Relaxed surfaces of Si2CuZrNbAs2 (P4/nmm)

Miller indices refer to the conventional cell with roughly a = 3.6 Å, c = 17.7 Å. A slab's termination, or an adsorbate's site, needn't be the most stable one. Unless it was free, the lattice is the bulk crystal's, which may come from another functional.

A (001) slab (4 As, 2 Cu, 2 Nb, 4 Si and 2 Zr atoms), relaxed in r2SCAN:
14
Lattice="3.5818 0 0 0 3.5818 0 0 0 31.0101" pbc="T T F"
As 2.686 2.686 7.576
Nb 0.895 0.895 8.579
Si 2.686 0.895 10.568
Si 0.895 2.686 10.568
Zr 2.686 2.686 12.727
As 0.895 0.895 13.769
Cu 2.686 0.895 15.505
Cu 0.895 2.686 15.505
As 2.686 2.686 17.241
Zr 0.895 0.895 18.283
Si 2.686 0.895 20.442
Si 0.895 2.686 20.442
Nb 2.686 2.686 22.431
As 0.895 0.895 23.434
